Relaxed crystal structures

NiIrGa (C2/m), relaxed in r2SCAN:
{"group": "C2/m", "cell": {"a": 7.905, "b": 3.873, "c": 5.159, "beta": 101.6}, "sites": [["Ni", "2a", 0, 0, 0], ["Ni", "2c", 0, 0, 0.5], ["Ir", "4i", 0.3314, 0, 0.1781], ["Ga", "4i", 0.3414, 0, 0.6766]]}

NiRhGa (C2/m), relaxed in r2SCAN:
{"group": "C2/m", "cell": {"a": 7.712, "b": 3.924, "c": 5.092, "beta": 99.29}, "sites": [["Ni", "2a", 0, 0, 0], ["Ni", "2c", 0, 0, 0.5], ["Rh", "4i", 0.3319, 0, 0.1815], ["Ga", "4i", 0.3399, 0, 0.682]]}

NiRhAl (P-3m1), relaxed in r2SCAN:
{"group": "P-3m1", "cell": {"a": 4.147, "c": 5.018}, "sites": [["Ni", "1a", 0, 0, 0], ["Ni", "1b", 0, 0, 0.5], ["Rh", "2d", "1/3", "2/3", 0.1733], ["Al", "2d", "1/3", "2/3", 0.6711]]}

NiRhGa (P-3m1), relaxed in r2SCAN:
{"group": "P-3m1", "cell": {"a": 4.168, "c": 5.051}, "sites": [["Ni", "1a", 0, 0, 0], ["Ni", "1b", 0, 0, 0.5], ["Rh", "2d", "1/3", "2/3", 0.1875], ["Ga", "2d", "1/3", "2/3", 0.6871]]}

NiIrIn (C2/m), relaxed in r2SCAN:
{"group": "C2/m", "cell": {"a": 8.37, "b": 3.988, "c": 5.493, "beta": 102.99}, "sites": [["Ni", "2a", 0, 0, 0], ["Ni", "2c", 0, 0, 0.5], ["Ir", "4i", 0.326, 0, 0.1604], ["In", "4i", 0.3478, 0, 0.6736]]}

NiPdGa (C2/m), relaxed in r2SCAN:
{"group": "C2/m", "cell": {"a": 8.311, "b": 3.707, "c": 5.214, "beta": 101.65}, "sites": [["Ni", "2a", 0, 0, 0], ["Ni", "2c", 0, 0, 0.5], ["Pd", "4i", 0.3212, 0, 0.1959], ["Ga", "4i", 0.3633, 0, 0.7016]]}
